Relaxed point defects in BaMg2Sb2 (P-3m1)

Each is one defect in a periodic cell, named by the atoms that it adds and removes. Nearby atoms may have rearranged, and its site needn't be the most stable one. Unless it was free, the lattice is the bulk crystal's, which may come from another functional.

Ba in place of one Sb atom (Ba11Mg20Sb19, charge +2, atomic moments summing to 0.3 μB), loosely relaxed in r2SCAN+rVV10:
50
Lattice="7.161 -4.1344 8.1417 9.548 0 -8.1417 4.774 8.2688 8.1417" pbc="T T T"
Mg 12.033 -1.294 -5.063
Mg 7.122 1.371 -3.117
Mg 11.949 1.417 -3.021
Sb 11.956 -1.39 -2.196
Ba 9.497 2.895 -0.577
Ba 4.784 0.016 -0.055
Ba 14.346 -0.021 -0.056
Ba 9.563 -0.469 0.039
Ba 12.437 4.295 0.079
Sb 7.223 1.424 2.029
Sb 11.881 1.391 2.03
Sb 9.555 5.424 2.049
Sb 9.556 -2.89 2.213
Sb 14.35 -2.748 2.171
Sb 2.385 1.429 2.217
Sb 16.679 1.357 2.154
Sb 14.461 5.584 2.235
Mg 7.185 -1.385 3.016
Mg 11.939 -1.414 3
Mg 14.318 2.757 3.012
Mg 11.96 6.894 3.012
Mg 9.561 2.749 3.095
Mg 4.766 2.766 3.054
Mg 16.706 -1.373 3.283
Mg 16.696 1.478 4.946
Mg 7.205 1.367 5.002
Mg 11.901 1.363 4.965
Mg 9.556 5.487 5.021
Mg 9.53 -2.807 5.073
Mg 4.779 5.516 5.103
Mg 14.368 5.496 5.067
Sb 7.167 -1.378 5.878
Sb 11.893 -1.372 5.867
Sb 4.863 2.742 5.901
Sb 9.568 2.738 5.918
Sb 14.304 2.707 5.896
Sb 7.182 6.856 5.943
Sb 11.953 6.865 5.883
Sb 19.072 2.714 5.963
Ba 7.202 -4.063 8.13
Ba 9.465 -0.017 8.115
Ba 7.236 4.129 8.119
Ba 11.877 4.149 8.121
Ba 16.733 4.081 8.119
Ba 13.781 0.239 8.229
Sb 9.566 5.549 10.311
Sb 11.782 1.451 10.415
Mg 14.315 2.669 11.22
Mg 9.45 2.824 11.218
Mg 9.557 5.51 13.198

Ba in place of one Sb atom (Ba11Mg20Sb19, charge +4, atomic moments summing to 0.2 μB), relaxed in r2SCAN+rVV10:
50
Lattice="7.161 -4.1344 8.1417 9.548 0 -8.1417 4.774 8.2688 8.1417" pbc="T T T"
Mg 11.996 -1.372 -5.04
Mg 4.962 0.095 -3.829
Mg 12.252 1.363 -3.084
Ba 8.134 1.817 -2.84
Sb 11.872 -1.281 -2.143
Ba 14.297 0.108 0.005
Ba 12.003 4.212 0.049
Ba 4.874 0.025 0.13
Ba 7.159 4.297 0.245
Ba 9.639 -0.153 0.284
Sb 14.347 -2.745 2.143
Sb 7.259 1.441 2.235
Sb 16.782 1.445 2.233
Sb 11.972 1.489 2.207
Sb 14.443 5.497 2.186
Sb 2.466 1.413 2.262
Sb 9.643 5.667 2.315
Sb 9.707 -2.763 2.372
Mg 16.827 -1.287 2.381
Mg 12.165 6.873 3.038
Mg 12.058 -1.187 3.07
Mg 4.879 2.841 3.117
Mg 9.611 2.826 3.15
Mg 14.37 2.775 3.09
Mg 7.227 -1.32 3.201
Mg 11.999 1.388 5.09
Mg 16.831 1.602 5.052
Mg 14.363 5.487 5.069
Mg 4.851 5.592 5.11
Mg 4.796 -2.673 5.152
Mg 9.482 -2.623 5.237
Mg 7.229 1.423 5.152
Mg 9.644 5.374 5.184
Sb 12.058 -1.441 5.954
Sb 9.642 2.723 6.024
Sb 14.387 2.708 5.989
Sb 19.176 2.815 5.997
Sb 4.868 2.87 6.005
Sb 11.952 6.923 5.952
Sb 7.342 6.975 5.97
Sb 7.158 -1.302 6.101
Ba 9.691 0.052 8.136
Ba 16.761 4.172 8.138
Ba 4.857 8.241 8.141
Ba 7.294 4.184 8.185
Ba 12.01 4.181 8.212
Sb 11.967 1.437 10.38
Sb 9.651 5.574 10.418
Mg 14.304 2.746 11.257
Mg 9.639 2.843 11.257

Mg in place of one Sb atom (Ba10Mg21Sb19, charge +1), loosely relaxed in r2SCAN+rVV10:
50
Lattice="7.161 -4.1344 8.1417 9.548 0 -8.1417 4.774 8.2688 8.1417" pbc="T T T"
Mg 11.947 -1.408 -5.099
Mg 7.175 1.284 -3.267
Mg 12.116 1.223 -3.194
Sb 11.912 -1.384 -2.181
Mg 9.573 2.906 -2.203
Ba 4.817 -0.008 -0.026
Ba 9.534 -0.044 0.045
Ba 14.316 0.006 -0.002
Ba 11.961 4.219 0.095
Sb 14.258 -2.811 2.022
Sb 9.544 -2.751 2.194
Sb 2.413 1.363 2.155
Sb 7.161 1.393 2.172
Sb 11.924 1.382 2.167
Sb 9.538 5.527 2.231
Sb 14.35 5.507 2.192
Sb 16.714 1.267 2.329
Mg 16.624 -1.591 2.978
Mg 11.946 -1.377 3.03
Mg 4.788 2.795 3.045
Mg 11.934 6.872 3.039
Mg 7.163 -1.367 3.069
Mg 14.305 2.732 3.063
Mg 9.541 2.768 3.052
Mg 9.584 -2.759 5.085
Mg 7.15 1.383 5.063
Mg 11.896 1.354 5.05
Mg 16.721 1.7 5.132
Mg 4.775 5.535 5.08
Mg 9.543 5.504 5.091
Mg 14.311 5.518 5.061
Sb 7.183 -1.356 5.949
Sb 12.026 -1.392 5.925
Sb 4.719 2.78 5.945
Sb 11.951 6.889 5.931
Sb 9.525 2.749 5.954
Sb 14.25 2.76 5.95
Sb 19.136 2.816 5.987
Sb 7.168 6.88 5.977
Ba 9.572 0.002 8.131
Ba 16.658 4.091 8.139
Ba 11.911 4.154 8.148
Ba 4.801 8.267 8.115
Ba 14.297 0.064 8.211
Ba 7.17 4.104 8.166
Sb 11.933 1.407 10.34
Sb 9.551 5.505 10.339
Mg 9.56 2.758 11.232
Mg 14.329 2.773 11.238
Mg 9.574 5.547 13.231

Mg in place of one Sb atom (Ba10Mg21Sb19, charge +3), loosely relaxed in r2SCAN+rVV10:
50
Lattice="7.161 -4.1344 8.1417 9.548 0 -8.1417 4.774 8.2688 8.1417" pbc="T T T"
Mg 12.101 -1.403 -5.107
Mg 9.525 -0.016 -4.066
Mg 12.078 1.44 -3.041
Mg 7.067 1.49 -3.031
Sb 11.851 -1.29 -2.212
Ba 4.785 0.03 0.007
Ba 14.342 0.034 0.029
Ba 9.542 0.027 0.074
Ba 11.972 4.197 0.058
Sb 9.574 -2.713 2.204
Sb 7.143 1.42 2.214
Sb 11.936 1.42 2.191
Sb 16.698 1.438 2.238
Sb 9.495 5.516 2.169
Sb 14.411 -2.745 2.258
Sb 2.309 1.398 2.27
Sb 14.328 5.649 2.272
Mg 11.775 6.863 3.031
Mg 7.197 -1.323 3.101
Mg 11.938 -1.335 3.107
Mg 4.781 2.808 3.127
Mg 9.534 2.777 3.105
Mg 14.286 2.787 3.108
Mg 16.71 -1.211 3.263
Mg 16.721 1.653 5.034
Mg 9.54 -2.731 5.098
Mg 7.159 1.418 5.114
Mg 11.887 1.41 5.089
Mg 9.531 5.54 5.076
Mg 4.786 5.567 5.104
Mg 14.328 5.365 5.161
Sb 12.039 6.969 5.913
Sb 7.152 -1.33 5.973
Sb 11.924 -1.319 5.997
Sb 14.309 2.694 6.006
Sb 4.767 2.826 6.028
Sb 9.546 2.816 5.982
Sb 19.092 2.795 5.989
Sb 7.181 6.929 5.973
Ba 7.181 -4.068 8.099
Ba 9.499 0.042 8.169
Ba 14.258 0.027 8.226
Ba 7.178 4.197 8.163
Ba 11.947 4.165 8.167
Ba 16.713 4.172 8.173
Sb 9.62 5.531 10.333
Sb 11.917 1.407 10.359
Mg 9.577 2.798 11.231
Mg 14.305 2.804 11.235
Mg 9.571 5.56 13.221

Mg in place of one Sb atom (Ba10Mg21Sb19, charge +5), loosely relaxed in r2SCAN+rVV10:
50
Lattice="7.161 -4.1344 8.1417 9.548 0 -8.1417 4.774 8.2688 8.1417" pbc="T T T"
Mg 12.088 -1.512 -5.087
Mg 9.524 -0.096 -4.262
Mg 6.547 1.141 -3.13
Mg 12.519 1.156 -3.099
Sb 11.811 -1.336 -2.178
Ba 14.303 0.069 0.044
Ba 4.784 0.04 0.078
Ba 7.063 4.15 0.111
Ba 11.979 4.208 0.052
Ba 9.501 -0.033 0.162
Sb 9.568 -2.712 2.244
Sb 7.133 1.427 2.235
Sb 11.907 1.442 2.178
Sb 16.705 1.536 2.226
Sb 9.489 5.505 2.162
Sb 14.336 5.611 2.247
Sb 14.444 -2.755 2.35
Sb 2.257 1.394 2.383
Mg 16.699 -1.135 2.83
Mg 11.796 6.745 3.025
Mg 7.2 -1.3 3.15
Mg 11.867 -1.256 3.119
Mg 9.516 2.787 3.11
Mg 14.234 2.771 3.099
Mg 4.84 2.883 3.149
Mg 16.733 2.002 4.956
Mg 9.497 -2.715 5.127
Mg 7.197 1.436 5.135
Mg 11.88 1.431 5.074
Mg 14.323 5.334 5.135
Mg 9.516 5.531 5.072
Mg 4.818 5.596 5.108
Sb 12.059 6.933 5.929
Sb 7.143 -1.296 6.037
Sb 11.854 -1.295 6.027
Sb 14.297 2.689 6.02
Sb 9.577 2.829 5.983
Sb 19.126 2.821 6.02
Sb 7.207 6.952 5.985
Sb 4.831 2.862 6.052
Ba 7.198 -4.097 8.064
Ba 7.243 4.231 8.148
Ba 9.535 0.116 8.158
Ba 11.951 4.174 8.201
Ba 16.693 4.163 8.226
Sb 11.935 1.429 10.374
Sb 9.647 5.55 10.365
Mg 9.644 2.836 11.239
Mg 14.324 2.816 11.253
Mg 9.604 5.578 13.251

Mg in place of one Sb atom (Ba10Mg21Sb19, charge -1, atomic moments summing to 0.5 μB), loosely relaxed in r2SCAN+rVV10:
50
Lattice="7.161 -4.1344 8.1417 9.548 0 -8.1417 4.774 8.2688 8.1417" pbc="T T T"
Mg 11.948 -1.366 -5.086
Mg 7.194 1.344 -3.091
Mg 11.965 1.345 -3.07
Sb 11.938 -1.407 -2.2
Mg 9.559 2.785 -2.075
Ba 4.803 0.014 -0.027
Ba 9.534 -0.003 -0.034
Ba 14.321 0.005 -0.01
Ba 11.954 4.175 0.005
Sb 14.294 -2.763 2.113
Sb 9.549 -2.759 2.179
Sb 2.395 1.387 2.178
Sb 7.164 1.38 2.182
Sb 11.943 1.383 2.179
Sb 16.716 1.355 2.22
Sb 9.544 5.516 2.204
Sb 14.337 5.527 2.18
Mg 11.945 -1.377 3.048
Mg 9.553 2.756 3.029
Mg 7.164 -1.369 3.056
Mg 16.663 -1.44 3.109
Mg 4.782 2.767 3.055
Mg 14.338 2.754 3.064
Mg 11.925 6.903 3.056
Mg 9.544 -2.75 5.073
Mg 7.167 1.381 5.067
Mg 11.923 1.368 5.062
Mg 4.782 5.521 5.071
Mg 9.537 5.487 5.076
Mg 14.303 5.522 5.067
Mg 16.745 1.413 5.162
Sb 7.16 -1.362 5.941
Sb 11.921 -1.383 5.928
Sb 9.542 2.739 5.939
Sb 4.789 2.767 5.942
Sb 14.29 2.778 5.935
Sb 19.151 2.809 5.946
Sb 11.901 6.858 5.931
Sb 7.164 6.893 5.956
Ba 7.167 -4.111 8.135
Ba 9.547 -0.002 8.137
Ba 14.332 0.002 8.097
Ba 7.171 4.119 8.142
Ba 11.93 4.134 8.115
Ba 16.707 4.087 8.113
Sb 11.939 1.389 10.323
Sb 9.554 5.517 10.317
Mg 9.547 2.758 11.212
Mg 14.329 2.762 11.208
Mg 9.565 5.523 13.22

Mg in place of one Sb atom (Ba10Mg21Sb19, charge -3), loosely relaxed in r2SCAN+rVV10:
50
Lattice="7.161 -4.1344 8.1417 9.548 0 -8.1417 4.774 8.2688 8.1417" pbc="T T T"
Mg 11.95 -1.34 -5.093
Mg 7.225 1.413 -2.963
Mg 11.853 1.405 -2.981
Sb 11.953 -1.456 -2.231
Mg 9.552 2.737 -1.944
Ba 9.548 -0.008 -0.069
Ba 11.917 4.125 -0.069
Ba 16.693 -4.097 0.01
Ba 4.814 0.028 -0.039
Ba 14.296 0.02 -0.023
Sb 2.413 1.384 2.134
Sb 9.56 -2.77 2.18
Sb 14.34 -2.716 2.178
Sb 7.163 1.369 2.186
Sb 11.959 1.377 2.198
Sb 16.708 1.374 2.163
Sb 9.548 5.524 2.201
Sb 14.324 5.54 2.165
Mg 7.164 -1.372 3.04
Mg 9.562 2.749 2.976
Mg 11.958 -1.378 3.062
Mg 4.768 2.735 3.053
Mg 14.352 2.768 3.052
Mg 11.921 6.94 3.062
Mg 16.762 -1.377 3.251
Mg 9.524 -2.745 5.072
Mg 7.184 1.382 5.061
Mg 11.939 1.38 5.07
Mg 4.789 5.508 5.067
Mg 9.536 5.485 5.066
Mg 14.299 5.523 5.058
Mg 16.725 1.282 5.171
Sb 7.137 -1.369 5.924
Sb 11.861 -1.365 5.929
Sb 9.552 2.741 5.917
Sb 4.837 2.763 5.922
Sb 14.302 2.806 5.929
Sb 19.159 2.787 5.92
Sb 11.885 6.85 5.927
Sb 7.16 6.9 5.952
Ba 9.521 -0.005 8.133
Ba 14.33 0.001 8.071
Ba 7.16 4.122 8.129
Ba 11.946 4.127 8.095
Ba 16.735 4.096 8.105
Sb 11.934 1.378 10.321
Sb 9.556 5.517 10.297
Mg 9.524 2.749 11.195
Mg 14.329 2.758 11.199
Mg 9.555 5.489 13.204

Mg in place of one Sb atom (Ba10Mg21Sb19, charge +2, atomic moments summing to 0.3 μB), loosely relaxed in r2SCAN+rVV10:
50
Lattice="7.161 -4.1344 8.1417 9.548 0 -8.1417 4.774 8.2688 8.1417" pbc="T T T"
Mg 12.101 -1.374 -5.096
Mg 9.541 -0.025 -4.021
Mg 7.09 1.464 -3.048
Mg 12.012 1.488 -3.026
Sb 11.886 -1.289 -2.202
Ba 4.792 0.035 0.005
Ba 9.531 0.047 0.028
Ba 14.34 0.044 0.021
Ba 11.941 4.212 0.04
Sb 9.565 -2.706 2.199
Sb 14.378 -2.715 2.229
Sb 7.156 1.418 2.206
Sb 11.94 1.434 2.191
Sb 16.713 1.436 2.25
Sb 9.495 5.523 2.198
Sb 2.336 1.425 2.26
Sb 14.323 5.654 2.283
Mg 11.773 6.888 3.042
Mg 7.191 -1.322 3.091
Mg 11.932 -1.324 3.088
Mg 4.79 2.815 3.109
Mg 9.536 2.78 3.102
Mg 14.315 2.791 3.113
Mg 16.699 -1.241 3.251
Mg 9.549 -2.728 5.094
Mg 7.155 1.414 5.104
Mg 11.896 1.415 5.092
Mg 16.736 1.456 5.113
Mg 9.515 5.528 5.099
Mg 4.781 5.574 5.107
Mg 14.33 5.38 5.182
Sb 11.987 6.947 5.921
Sb 7.16 -1.329 5.965
Sb 11.939 -1.323 5.984
Sb 14.323 2.699 5.992
Sb 4.766 2.831 6.011
Sb 9.53 2.798 5.981
Sb 19.093 2.797 5.989
Sb 7.169 6.939 5.98
Ba 7.172 -4.063 8.109
Ba 9.524 0.046 8.163
Ba 14.296 0.035 8.196
Ba 7.183 4.189 8.165
Ba 11.946 4.167 8.15
Ba 16.702 4.163 8.158
Sb 9.61 5.535 10.339
Sb 11.925 1.417 10.356
Mg 9.561 2.796 11.243
Mg 14.302 2.811 11.237
Mg 9.576 5.547 13.237

Mg in place of one Sb atom (Ba10Mg21Sb19, charge +4, atomic moments summing to 0.2 μB), loosely relaxed in r2SCAN+rVV10:
50
Lattice="7.161 -4.1344 8.1417 9.548 0 -8.1417 4.774 8.2688 8.1417" pbc="T T T"
Mg 12.104 -1.444 -5.104
Mg 9.544 -0.065 -4.122
Mg 6.839 1.328 -3.074
Mg 12.253 1.333 -3.059
Sb 11.832 -1.31 -2.202
Ba 4.787 0.026 0.033
Ba 14.316 0.054 0.027
Ba 9.523 -0.002 0.113
Ba 11.977 4.211 0.059
Sb 9.57 -2.712 2.217
Sb 7.14 1.422 2.224
Sb 11.926 1.43 2.189
Sb 16.7 1.48 2.237
Sb 9.493 5.513 2.167
Sb 14.422 -2.747 2.293
Sb 2.293 1.397 2.313
Sb 14.334 5.639 2.271
Mg 11.785 6.818 3.03
Mg 7.2 -1.314 3.119
Mg 11.903 -1.301 3.112
Mg 16.704 -1.185 3.058
Mg 4.809 2.838 3.135
Mg 9.528 2.783 3.108
Mg 14.26 2.783 3.108
Mg 16.729 1.821 4.998
Mg 9.522 -2.73 5.105
Mg 7.175 1.423 5.121
Mg 11.881 1.417 5.085
Mg 9.515 5.532 5.073
Mg 4.797 5.579 5.104
Mg 14.327 5.346 5.157
Sb 12.043 6.947 5.921
Sb 7.152 -1.317 6
Sb 11.888 -1.311 6.013
Sb 14.303 2.689 6.015
Sb 4.796 2.844 6.039
Sb 9.557 2.82 5.985
Sb 19.108 2.812 6.006
Sb 7.187 6.937 5.978
Ba 7.192 -4.087 8.083
Ba 14.237 0.031 8.24
Ba 9.532 0.088 8.163
Ba 7.213 4.214 8.153
Ba 11.949 4.158 8.184
Ba 16.695 4.169 8.196
Sb 9.632 5.537 10.344
Sb 11.925 1.412 10.364
Mg 9.61 2.814 11.233
Mg 14.31 2.809 11.24
Mg 9.59 5.57 13.228

Mg in place of one Sb atom (Ba10Mg21Sb19, charge -2, atomic moments summing to 0.2 μB), loosely relaxed in r2SCAN+rVV10:
50
Lattice="7.161 -4.1344 8.1417 9.548 0 -8.1417 4.774 8.2688 8.1417" pbc="T T T"
Mg 11.954 -1.359 -5.078
Mg 7.19 1.411 -3.058
Mg 11.904 1.358 -2.955
Sb 11.963 -1.471 -2.215
Mg 9.582 2.773 -2.048
Ba 9.562 0.017 -0.08
Ba 4.799 0.027 -0.028
Ba 14.303 0.019 -0.023
Ba 11.945 4.132 -0.048
Sb 14.301 -2.747 2.122
Sb 9.557 -2.761 2.169
Sb 2.397 1.38 2.189
Sb 7.175 1.381 2.169
Sb 11.952 1.382 2.195
Sb 16.705 1.352 2.22
Sb 9.551 5.509 2.204
Sb 14.33 5.535 2.169
Mg 7.169 -1.369 3.039
Mg 9.562 2.751 3.02
Mg 11.942 -1.375 3.05
Mg 4.777 2.749 3.059
Mg 14.341 2.769 3.067
Mg 11.924 6.919 3.053
Mg 16.685 -1.438 3.161
Mg 9.53 -2.747 5.063
Mg 7.193 1.381 5.057
Mg 11.93 1.38 5.071
Mg 4.794 5.506 5.066
Mg 9.542 5.493 5.075
Mg 14.297 5.539 5.061
Mg 16.684 1.369 5.211
Sb 7.152 -1.368 5.928
Sb 11.877 -1.368 5.927
Sb 9.553 2.743 5.94
Sb 4.85 2.761 5.926
Sb 14.269 2.827 5.94
Sb 19.16 2.78 5.935
Sb 11.894 6.887 5.924
Sb 7.165 6.897 5.951
Ba 7.162 -4.119 8.139
Ba 9.533 -0.005 8.148
Ba 14.34 0.006 8.068
Ba 7.16 4.111 8.143
Ba 16.717 4.073 8.102
Ba 11.934 4.154 8.105
Sb 11.94 1.384 10.314
Sb 9.555 5.515 10.308
Mg 9.535 2.744 11.209
Mg 14.334 2.759 11.2
Mg 9.568 5.483 13.213

One interstitial Mg atom (Ba19Mg39Sb38, charge +2), relaxed in r2SCAN+rVV10:
96
Lattice="11.9351 -4.1344 -8.1417 -2.387 12.4033 -8.1417 14.3221 0 8.1417" pbc="T T T"
Mg 12.078 6.806 -13.281
Mg 9.543 8.271 -12.211
Mg 9.552 5.344 -11.154
Mg 14.342 5.501 -11.239
Mg 7.014 9.733 -11.14
Sb 7.244 6.932 -10.4
Sb 11.865 6.943 -10.401
Sb 9.55 2.692 -10.298
Sb 14.308 2.769 -10.345
Sb 16.69 6.889 -10.331
Ba 14.321 0.01 -8.165
Ba 16.681 4.119 -8.161
Ba 19.08 8.261 -8.163
Ba 9.544 -0.025 -8.14
Ba 7.16 4.124 -8.116
Ba 11.939 4.161 -8.14
Ba 4.79 8.249 -8.139
Ba 9.553 8.275 -8.063
Ba 14.335 8.278 -8.116
Sb 11.934 1.444 -5.983
Sb 16.694 1.357 -5.952
Sb 4.778 5.501 -5.954
Sb 14.316 5.517 -5.955
Sb 19.033 5.472 -5.982
Sb 2.443 9.612 -5.987
Sb 9.619 -2.809 -5.878
Sb 14.237 -2.799 -5.882
Sb 7.175 1.366 -5.936
Sb 9.546 5.513 -5.948
Sb 23.869 5.593 -5.891
Sb 7.159 9.646 -5.948
Sb 16.725 9.649 -5.947
Sb 11.943 9.652 -5.947
Mg 11.932 -1.207 -5.128
Mg 19.09 2.726 -5.077
Mg 23.868 2.728 -5.051
Mg 4.772 2.75 -5.071
Mg 9.535 2.771 -5.068
Mg 14.342 2.772 -5.075
Mg 21.337 6.795 -5.139
Mg 2.388 6.862 -5.087
Mg 7.159 6.887 -5.069
Mg 11.937 6.895 -5.069
Mg 16.687 6.899 -5.076
Mg 4.794 11.038 -5.076
Mg 9.549 11.028 -5.074
Mg 7.139 -1.367 -5.041
Mg 16.73 -1.364 -5.045
Mg 19.116 -2.765 -3.061
Mg 2.387 1.38 -3.069
Mg 7.157 1.407 -3.053
Mg 11.934 1.406 -3.088
Mg 16.71 1.407 -3.063
Mg 21.463 1.365 -3.064
Mg 0.013 5.497 -3.071
Mg 4.774 5.518 -3.067
Mg 9.552 5.511 -3.058
Mg 14.317 5.506 -3.064
Mg 19.073 5.497 -3.093
Mg 7.15 9.637 -3.061
Mg 11.93 9.644 -3.063
Mg 16.687 9.633 -3.061
Mg 14.466 -2.663 -3.002
Sb 11.934 -1.459 -2.249
Sb 21.487 -1.38 -2.182
Sb 7.101 -1.344 -2.152
Sb 16.769 -1.339 -2.156
Sb 9.557 2.746 -2.186
Sb 14.316 2.745 -2.191
Sb 0 2.755 -2.191
Sb 4.767 2.767 -2.184
Sb 19.106 2.774 -2.189
Sb 7.161 6.886 -2.189
Sb 11.938 6.893 -2.185
Sb 16.724 6.886 -2.189
Sb 9.536 11.023 -2.191
Sb 14.322 11.025 -2.19
Ba 4.755 0.019 0.001
Ba 9.539 0.009 0.027
Ba 14.329 0.009 0.03
Ba 19.122 0.015 0.023
Ba 7.159 4.132 -0.003
Ba 11.933 4.134 0.002
Ba 16.708 4.136 0.006
Ba 9.538 8.26 -0.026
Ba 14.33 8.258 -0.024
Sb 7.144 1.381 2.194
Sb 11.928 1.376 2.188
Sb 16.708 1.382 2.193
Sb 9.55 5.524 2.193
Sb 14.309 5.522 2.188
Mg 16.717 -1.368 3.065
Mg 9.55 2.763 3.068
Mg 14.316 2.757 3.061
Mg 11.93 1.376 5.072
Ba 14.315 -0.005 8.066

Sb in place of one Mg atom (Ba19Mg37Sb39, charge +2, atomic moments summing to 0.4 μB), relaxed in r2SCAN+rVV10:
95
Lattice="11.9351 -4.1344 -8.1417 -2.387 12.4033 -8.1417 14.3221 0 8.1417" pbc="T T T"
Mg 11.918 6.807 -13.189
Mg 9.545 5.497 -11.199
Mg 14.34 5.509 -11.215
Mg 7.071 9.583 -11.151
Sb 9.55 2.756 -10.326
Sb 14.33 2.764 -10.335
Sb 7.161 6.869 -10.314
Sb 11.941 6.882 -10.326
Sb 16.712 6.887 -10.35
Ba 9.517 0.013 -8.185
Ba 14.358 0.022 -8.186
Ba 16.722 4.137 -8.151
Ba 11.944 4.169 -8.188
Ba 19.06 8.244 -8.208
Ba 7.154 4.127 -8.132
Ba 9.548 8.236 -8.124
Ba 4.76 8.25 -8.122
Ba 14.344 8.262 -8.125
Sb 9.561 5.499 -5.955
Sb 19.101 5.527 -5.953
Sb 23.87 5.501 -5.95
Sb 7.166 9.647 -5.977
Sb 11.938 9.643 -5.974
Sb 16.726 9.638 -5.953
Sb 2.379 9.66 -5.958
Sb 9.473 -2.809 -5.936
Sb 14.392 -2.792 -5.934
Sb 7.159 1.379 -5.943
Sb 16.721 1.392 -5.945
Sb 11.942 1.458 -5.93
Sb 4.775 5.514 -5.947
Sb 14.321 5.499 -5.949
Sb 11.936 -1.378 -5.163
Mg 23.873 2.742 -5.073
Mg 4.765 2.766 -5.074
Mg 19.117 2.77 -5.068
Mg 2.385 6.889 -5.079
Mg 7.163 6.887 -5.084
Mg 11.942 6.89 -5.076
Mg 16.719 6.884 -5.068
Mg 4.777 11.023 -5.089
Mg 9.553 11.027 -5.094
Mg 7.1 -1.327 -5.043
Mg 16.777 -1.312 -5.04
Mg 9.473 2.784 -5.037
Mg 14.412 2.787 -5.032
Mg 21.5 6.801 -5.039
Mg 19.109 -2.767 -3.069
Mg 2.387 1.374 -3.062
Mg 7.155 1.39 -3.051
Mg 21.478 1.382 -3.069
Mg 0.004 5.514 -3.062
Mg 4.784 5.521 -3.07
Mg 9.554 5.538 -3.061
Mg 14.317 5.534 -3.056
Mg 19.077 5.507 -3.058
Mg 7.166 9.641 -3.084
Mg 11.934 9.644 -3.081
Mg 16.699 9.625 -3.065
Mg 14.426 -2.802 -3.007
Mg 16.728 1.394 -3.047
Mg 11.94 1.498 -3
Sb 11.941 -1.373 -2.255
Sb 7.154 -1.374 -2.18
Sb 16.736 -1.368 -2.175
Sb 21.487 -1.376 -2.198
Sb 0.002 2.755 -2.167
Sb 4.777 2.762 -2.188
Sb 9.538 2.776 -2.174
Sb 14.342 2.775 -2.17
Sb 19.102 2.761 -2.184
Sb 7.165 6.897 -2.202
Sb 11.936 6.901 -2.194
Sb 16.709 6.889 -2.186
Sb 9.551 11.023 -2.207
Sb 14.326 11.019 -2.2
Ba 4.797 -0.02 -0.051
Ba 11.935 12.36 -0.051
Ba 9.527 0.022 0.021
Ba 14.358 0.022 0.025
Ba 19.107 0.007 0.006
Ba 16.723 4.145 0.019
Ba 7.162 4.157 0.005
Ba 11.937 4.162 0.023
Ba 9.544 8.264 -0.01
Ba 14.324 8.259 -0.004
Sb 7.143 1.377 2.183
Sb 11.935 1.379 2.178
Sb 16.71 1.377 2.196
Sb 9.546 5.518 2.193
Sb 14.325 5.511 2.201
Mg 16.715 -1.376 3.056
Mg 9.548 2.767 3.057
Mg 14.325 2.76 3.067
Mg 11.935 1.374 5.071

One Mg vacancy (Ba19Mg37Sb38, charge -2), relaxed in r2SCAN+rVV10:
94
Lattice="11.9351 -4.1344 -8.1417 -2.387 12.4033 -8.1417 14.3221 0 8.1417" pbc="T T T"
Mg 11.974 6.929 -13.236
Mg 7.301 9.733 -11.301
Mg 9.545 5.526 -11.194
Mg 14.292 5.509 -11.196
Sb 14.313 2.747 -10.315
Sb 9.55 2.753 -10.313
Sb 7.164 6.918 -10.34
Sb 11.925 6.927 -10.347
Sb 16.686 6.894 -10.315
Ba 4.796 8.279 -8.152
Ba 7.172 4.146 -8.132
Ba 16.684 4.126 -8.117
Ba 11.924 4.161 -8.122
Ba 9.541 8.289 -8.142
Ba 14.286 8.292 -8.148
Ba 19.078 8.268 -8.105
Ba 11.931 -4.072 -8.028
Ba 9.598 -0.023 -8.029
Ba 14.268 -0.03 -8.032
Sb 9.485 -2.789 -5.974
Sb 14.376 -2.79 -5.977
Sb 11.932 1.449 -5.977
Sb 7.161 1.381 -5.934
Sb 16.697 1.366 -5.93
Sb 4.771 5.506 -5.937
Sb 9.527 5.549 -5.928
Sb 19.069 5.482 -5.937
Sb 23.865 5.515 -5.933
Sb 14.321 5.551 -5.937
Sb 2.404 9.613 -5.943
Sb 7.147 9.651 -5.917
Sb 11.92 9.655 -5.913
Sb 16.664 9.657 -5.935
Mg 7.169 -1.423 -5.092
Mg 16.695 -1.434 -5.086
Mg 19.076 2.738 -5.065
Mg 4.783 2.751 -5.055
Mg 9.596 2.777 -5.088
Mg 14.267 2.778 -5.091
Mg 23.865 2.767 -5.057
Mg 2.39 6.879 -5.06
Mg 7.15 6.905 -5.055
Mg 11.926 6.904 -5.057
Mg 16.702 6.908 -5.068
Mg 21.441 6.928 -5.09
Mg 4.767 11.026 -5.058
Mg 9.538 11.028 -5.051
Mg 14.176 -2.67 -3.162
Mg 11.929 1.221 -3.161
Mg 7.165 1.373 -3.053
Mg 16.69 1.372 -3.053
Mg 14.323 5.503 -3.052
Mg 19.108 5.519 -3.053
Mg 19.085 -2.737 -3.043
Mg 2.382 1.385 -3.033
Mg 21.488 1.378 -3.037
Mg -0.009 5.509 -3.039
Mg 4.76 5.505 -3.041
Mg 9.535 5.496 -3.047
Mg 7.15 9.656 -3.035
Mg 11.926 9.656 -3.03
Mg 16.711 9.672 -3.048
Sb 7.19 -1.386 -2.201
Sb 16.684 -1.377 -2.192
Sb 21.488 -1.369 -2.158
Sb 9.561 2.743 -2.192
Sb 14.301 2.749 -2.195
Sb -0.002 2.76 -2.176
Sb 4.766 2.761 -2.169
Sb 19.096 2.761 -2.176
Sb 7.152 6.893 -2.164
Sb 11.93 6.888 -2.168
Sb 16.71 6.901 -2.178
Sb 9.544 11.033 -2.157
Sb 14.31 11.035 -2.159
Sb 11.936 -1.368 -2.029
Ba 4.796 -0.004 0.021
Ba 9.557 -0.004 0.003
Ba 14.309 0.001 0.004
Ba 19.084 0.001 0.014
Ba 7.158 4.115 0.016
Ba 11.929 4.108 -0.004
Ba 16.694 4.127 0.001
Ba 9.546 8.277 0.028
Ba 14.316 8.278 0.022
Sb 7.193 1.375 2.215
Sb 11.937 1.38 2.227
Sb 16.706 1.383 2.217
Sb 9.546 5.507 2.21
Sb 14.312 5.51 2.203
Mg 16.687 -1.374 3.096
Mg 9.559 2.753 3.097
Mg 14.32 2.756 3.089
Mg 11.934 1.383 5.114
